Relaxed structures: amorphous Fe50Ni29B21

A learned potential made each cell by melting and quenching, and DFT then relaxed it at 0 K.

A cell of the glass, with its volume free (B20Fe48Ni28), relaxed in r2SCAN:
96
Lattice="9.9251 0 0 0 9.9251 0 0 0 9.9251" pbc="T T T"
Ni 2.048 6.165 0.176
Fe 4.17 2.698 0.288
Ni 0.637 4.048 0.292
Ni 4.325 5.189 0.36
Fe 4.199 7.633 0.419
Fe 8.158 9.806 0.852
B 6.014 0.12 0.961
Fe 0.283 8.105 0.952
Fe 2.46 9.819 1.146
Fe 6.682 5.754 1.229
Fe 7.064 2.081 1.287
B 8.807 3.715 1.258
Ni 9.607 1.877 1.546
Ni 6.3 8.091 1.585
Fe 2.091 2.292 1.657
Ni 5.628 3.826 1.779
Ni 4.642 1.273 2.046
Fe 9.346 5.929 1.996
Fe 2.472 4.831 2.101
Fe 2.173 7.465 2.178
Ni 4.586 6.253 2.595
Fe 4.157 8.859 2.56
Fe 0.348 3.841 2.72
Fe 0.65 9.762 2.671
Ni 8.397 8.251 2.792
Fe 7.831 3.82 3.05
B 5.934 2.422 3.177
Fe 3.808 3.227 3.19
B 0.327 7.643 3.235
Fe 6.382 0.145 3.255
B 0.726 1.904 3.379
Fe 8.6 1.015 3.488
Fe 6.966 6.27 3.522
B 5.757 7.919 3.514
Fe 2.705 0.78 3.653
Ni 1.258 5.969 3.982
B 3.179 6.906 3.966
Ni 5.667 4.349 4.144
B 3.481 5.16 4.13
B 9.478 4.787 4.279
Fe 1.822 3.444 4.512
Fe 1.951 8.469 4.571
Fe 4.648 1.557 4.719
Ni 6.97 2.274 4.837
Ni 8.904 6.627 4.782
Ni 9.366 2.825 4.906
Fe 9.466 8.916 4.871
Fe 4.513 9.023 4.909
Ni 4.905 6.581 5.003
Ni 7.037 8.426 5.026
Fe 0.9 0.92 5.218
Fe 7.7 4.57 5.355
B 6.242 0.419 5.57
Ni 3.979 3.86 5.624
B 7.016 6.528 5.708
B 2.833 0.062 5.838
Fe 8.367 0.791 6.026
Ni 2.614 5.741 6.026
Ni 0.203 4.738 6.264
Ni 0.651 7.195 6.343
Ni 2.91 1.952 6.469
B 2.107 3.757 6.595
Ni 3.042 8.125 6.734
Fe 5.634 2.468 6.825
Fe 5.735 5.037 6.794
Fe 5.687 7.656 7.01
Fe 4.81 0.131 7.111
Fe 0.61 9.454 7.146
B 6.858 9.603 7.06
Fe 8.013 3.2 7.249
Ni 8.352 8.15 7.209
Ni 0.397 2.294 7.269
Fe 7.99 5.79 7.461
B 1.924 6.711 7.749
Ni 2.605 0.257 8.036
Fe 3.898 3.811 8.024
B 9.622 4.258 8.236
Ni 1.68 4.772 8.172
Fe 3.904 6.342 8.203
Fe 8.504 0.414 8.296
B 4.173 1.748 8.271
B 4.192 8.482 8.377
Fe 0.049 6.497 8.747
B 9.526 8.601 8.928
Fe 6.358 1.351 8.984
Fe 2.101 2.324 8.966
Ni 6.142 6.327 8.997
Fe 6.332 8.813 9.041
Fe 6.187 3.846 9.087
Fe 2.06 8.28 9.156
Fe 8.73 2.495 9.383
Fe 8.271 4.898 9.646
Fe 4.299 0.182 9.721
Fe 0.573 0.485 9.705
B 2.631 4.171 9.917
Ni 8.1 7.391 9.894

A cell of the glass, with its volume free (B22Fe52Ni30), relaxed in r2SCAN:
104
Lattice="10.1965 0 0 0 10.1965 0 0 0 10.1965" pbc="T T T"
Ni 3.067 9.471 0.053
B 9.57 9.683 0.093
Ni 8.45 7.973 0.226
B 6.377 8.713 0.161
Fe 7.677 0.234 0.525
Fe 0.01 1.514 0.721
Ni 3.76 3.34 0.79
B 1.559 3.192 0.895
Fe 6.268 4.425 0.874
B 2.931 6.307 0.917
Fe 5.193 0.127 1.027
Ni 6.54 6.766 0.98
B 2.256 7.955 1.075
Ni 7.94 2.608 1.236
Fe 4.487 7.821 1.171
Ni 2.65 1.375 1.323
Ni 1.134 9.679 1.348
Ni 1.445 5.112 1.598
Ni 0.371 7.411 1.64
Fe 8.673 5.773 1.891
Ni 9.209 9.302 2.13
B 8.621 0.941 2.198
Ni 5.598 2.597 2.278
Fe 4.001 5.077 2.391
Fe 6.915 8.626 2.37
Fe 9.802 3.63 2.471
B 6.236 5.596 2.586
Fe 3.203 9.33 2.571
B 4.424 0.98 2.801
Fe 1.869 3.175 2.912
Fe 2.486 6.992 2.92
B 3.832 2.678 3.024
Ni 6.698 0.745 3.067
Ni 0.21 1.247 3.19
Ni 7.493 4.002 3.222
B 8.256 2.121 3.356
Ni 0.31 5.915 3.513
Fe 5.036 7.141 3.544
B 2.185 5.121 3.674
Fe 0.959 9.099 3.749
Fe 2.592 1.119 3.937
Fe 9.142 7.781 4.002
Ni 7.303 6.345 4.11
Fe 4.92 9.564 4.09
Fe 5.411 4.44 4.19
B 8.97 4.925 4.207
Fe 8.65 10.128 4.362
B 3.307 8.041 4.459
B 6.717 8.326 4.462
Fe 3.113 3.557 4.843
Fe 4.778 1.735 4.947
B 1.239 2.4 4.949
Fe 9.412 2.896 4.894
Ni 7.089 2.225 5.034
Ni 1.391 7.251 5.184
Fe 3.479 5.949 5.262
Fe 0.918 4.532 5.352
Ni 2.678 9.578 5.47
Ni 0.525 0.591 5.587
Fe 6.568 10.135 5.684
Fe 7.602 4.415 5.81
Fe 9.388 6.172 5.857
Fe 4.927 8.066 6.03
Ni 6.002 6.072 6.136
Fe 7.751 8.007 6.234
Fe 4.936 4.025 6.436
Ni 2.466 1.677 6.481
Fe 8.57 0.704 6.705
Fe 0.12 8.703 6.653
B 8.323 2.722 6.758
Fe 4.526 0.134 6.9
Ni 2.783 7.853 7.037
B 4.166 2.243 7.109
Fe 0.289 2.648 7.104
Ni 2.531 4.056 7.182
B 7.699 6.012 7.274
Fe 6.233 2.177 7.375
Fe 1.239 6.134 7.437
B 6.255 8.958 7.366
Ni 4.137 5.998 7.726
Fe 8.962 4.391 7.874
Fe 2.231 9.93 7.92
Ni 9.198 7.029 8.095
B 0.796 4.263 8.34
Ni 6.437 4.717 8.307
Fe 8.387 9.28 8.394
Fe 0.092 0.647 8.52
Fe 6.61 7.282 8.58
Fe 4.35 3.635 8.742
Fe 6.294 0.178 8.783
Fe 4.654 8.595 8.788
Fe 8.318 1.953 8.862
Fe 3.956 1.213 9.065
Fe 1.833 2.497 9.135
Fe 2.691 7.241 9.279
Ni 0.625 8.475 9.314
Fe 2.34 4.852 9.554
B 7.722 3.738 9.685
Ni 8.087 5.655 9.777
Fe 0.254 6.093 9.833
B 1.697 0.557 9.868
Fe 6.027 2.297 9.948
Fe 9.922 3.773 10.124
Ni 4.611 5.743 10.066

A cell of the glass, with its volume free (B20Fe48Ni28), relaxed in r2SCAN:
96
Lattice="9.9345 0 0 0 9.9345 0 0 0 9.9345" pbc="T T T"
Ni 3.985 3.441 0.046
Fe 9.044 4.177 0.339
Fe 6.301 4.513 0.343
B 3.282 5.273 0.343
Fe 1.834 8.488 0.478
Ni 3.967 7.135 0.628
Fe 1.284 0.765 0.72
Fe 5.812 1.556 0.74
Fe 9.711 6.845 0.803
Fe 9.224 9.307 0.796
Ni 6.56 7.133 0.991
Fe 8.732 1.669 1.125
Ni 3.933 9.602 1.339
Fe 6.753 9.519 1.536
Ni 1.041 3.104 1.57
B 7.293 3.177 1.606
Fe 1.956 6.059 1.691
Fe 3.28 1.834 1.757
B 0.253 4.953 1.924
Fe 8.086 5.578 2.014
Fe 4.967 5.595 2.149
Fe 5.222 3.069 2.404
Ni 3.03 4.102 2.513
Ni 8.251 7.966 2.643
Ni 2.825 7.967 2.7
Fe 0.571 8.669 2.739
B 8.434 0.071 2.772
Fe 8.976 3.412 2.821
Fe 5.158 8.109 2.759
Ni 0.256 1.176 2.978
Ni 7.217 1.67 3.131
B 6.624 6.682 3.067
B 1.883 2.37 3.243
Fe 5.029 0.691 3.345
Fe 2.565 0.317 3.523
Fe 6.808 4.41 3.516
Fe 0.394 6.373 3.611
B 4.586 4.35 3.843
Fe 3.406 6.161 4.001
Fe 1.004 4.07 4.096
B 8.822 4.754 4.314
Fe 3.485 2.549 4.528
Ni 7.999 6.459 4.492
Fe 6.91 8.831 4.463
B 0.693 9.848 4.572
Ni 8.707 0.64 4.78
Fe 5.846 2.786 4.922
Ni 5.625 6.635 4.864
Fe 1.949 8.201 4.98
Ni 9.373 8.265 5.018
Fe 4.255 8.792 4.971
Ni 8.674 3.002 5.193
Fe 0.972 1.907 5.3
Ni 1.976 5.558 5.638
Fe 5.742 0.619 5.778
Fe 4.314 4.574 5.795
Ni 7.006 4.748 5.902
Ni 2.917 0.583 6.057
Ni 9.506 5.17 6.132
Ni 3.763 6.956 6.526
B 9.115 1.467 6.605
Ni 2.207 3.428 6.636
Fe 0.553 9.78 6.648
Fe 0.759 7.157 6.738
B 5.609 5.945 6.756
Fe 7.825 7.045 6.837
Ni 7.927 9.54 6.772
Fe 7.21 2.354 6.941
Ni 5.753 8.314 6.914
Fe 4.308 2.208 7.099
B 4.401 9.933 7.361
B 1.298 5.054 7.461
Fe 9.72 3.306 7.645
Ni 5.643 4.061 7.819
Fe 2.603 8.773 7.792
Ni 1.629 1.63 8.15
Ni 7.748 4.844 8.147
Fe 3.591 5.106 8.105
Fe 6.233 0.595 8.26
B 3.868 7.263 8.515
Ni 9.205 0.896 8.6
Fe 9.661 5.878 8.564
Ni 9.817 8.296 8.562
Fe 5.788 6.453 8.727
B 1.068 9.781 8.846
B 5.403 2.437 8.877
Fe 1.959 6.639 8.904
Fe 7.51 8.371 9.016
Fe 3.758 1.005 9.209
Fe 7.516 2.642 9.269
Fe 5.002 8.823 9.281
Fe 1.534 4.286 9.395
B 0.305 2.457 9.626
B 7.588 0.491 9.772
B 7.832 6.05 9.768
B 2.239 2.427 9.91

A cell of the glass, with its volume free (B22Fe52Ni30), relaxed in r2SCAN:
104
Lattice="10.206 0 0 0 10.206 0 0 0 10.206" pbc="T T T"
Fe 7.118 0.352 0.102
Fe 5.516 6.381 0.106
Fe 0.678 7.977 0.089
Fe 0.245 2.995 0.238
B 5.068 0.063 0.497
Ni 7.755 3.074 0.656
Fe 7.54 8.097 0.727
Fe 2.949 4.251 0.793
B 9.043 1.527 0.871
Fe 7.588 5.66 0.957
Ni 9.344 9.79 0.981
B 9.327 4.526 1.141
Fe 5.695 4.136 1.183
Fe 4.552 8.28 1.23
B 2.448 8.398 1.225
Ni 1.562 10.137 1.279
Ni 5.813 1.714 1.611
Fe 1.988 6.391 1.808
Fe 9.797 6.585 1.93
Ni 3.803 0.237 2.037
B 4.215 2.986 1.975
B 6.226 7.27 2.134
Fe 2.401 2.226 2.19
B 9.053 2.94 2.195
Fe 4.285 5.971 2.267
Ni 0.179 1.47 2.409
Ni 7.969 1.153 2.486
Fe 0.698 4.15 2.544
Ni 6.066 9.617 2.507
B 7.819 6.903 2.708
Fe 0.631 8.613 2.791
Fe 8.5 4.803 3.006
Fe 8.314 9.01 2.961
B 5.103 3.963 3.123
B 4.969 7.833 3.218
Ni 2.987 8.248 3.19
Ni 6.905 3.099 3.523
Fe 3.029 4.25 3.503
Fe 6.352 5.594 3.533
Fe 4.74 1.767 3.74
Fe 2.053 0.383 3.813
B 1.198 2.447 3.907
B 10.097 5.338 4.146
Fe 1.662 6.4 4.116
Fe 9.681 0.232 4.282
Ni 9.236 2.656 4.314
Fe 9.173 7.162 4.273
Fe 6.621 7.95 4.474
Ni 6.886 0.641 4.608
Fe 4.435 9.504 4.564
Fe 4.213 6.523 4.67
Ni 5.004 4.085 5.045
Fe 2.976 2.351 5.179
Ni 0.994 4.049 5.167
Ni 0.785 8.745 5.3
Fe 8.385 4.695 5.367
Ni 8.254 9.237 5.732
B 8.515 1.22 5.771
Fe 0.758 1.638 5.853
Fe 6.733 2.67 5.917
B 6.047 9.529 5.887
Fe 6.205 5.995 5.958
B 5.063 7.945 5.978
Ni 2.567 0.014 6.087
Fe 0.519 6.427 6.137
Fe 2.859 7.753 6.12
Ni 4.922 1.134 6.159
Fe 2.954 5.019 6.184
Ni 8.333 6.93 6.424
B 9.71 8.357 6.844
B 2.067 3.097 6.866
Fe 8.793 2.857 7.128
Ni 9.687 0.222 7.189
Ni 4.38 3.304 7.179
Ni 6.604 8.178 7.228
B 8.72 5.213 7.337
Fe 4.394 9.368 7.421
Fe 7.027 0.5 7.486
Fe 0.499 4.433 7.611
Ni 6.803 4.442 7.581
Fe 4.654 6.611 7.706
Fe 1.345 8.775 7.827
Fe 3.182 1.397 7.923
Ni 2.088 6.276 8.038
Ni 0.779 2.139 8.156
Fe 9.868 6.768 8.297
B 3.221 7.989 8.299
Ni 2.481 3.821 8.735
Fe 6.363 2.435 8.793
Fe 7.382 6.533 8.781
Fe 8.641 8.862 8.823
B 5.141 0.522 8.935
Ni 8.802 1.484 9.095
Ni 4.706 4.573 9.1
Fe 8.8 4.519 9.249
Fe 5.753 8.663 9.333
Ni 0.6 0.105 9.354
B 6.674 4.555 9.615
Fe 3.177 9.637 9.67
Fe 3.166 6.908 10.017
Ni 2.112 1.731 10.109
Fe 4.315 2.151 10.06
Fe 0.791 5.371 10.117
B 9.089 6.728 10.117
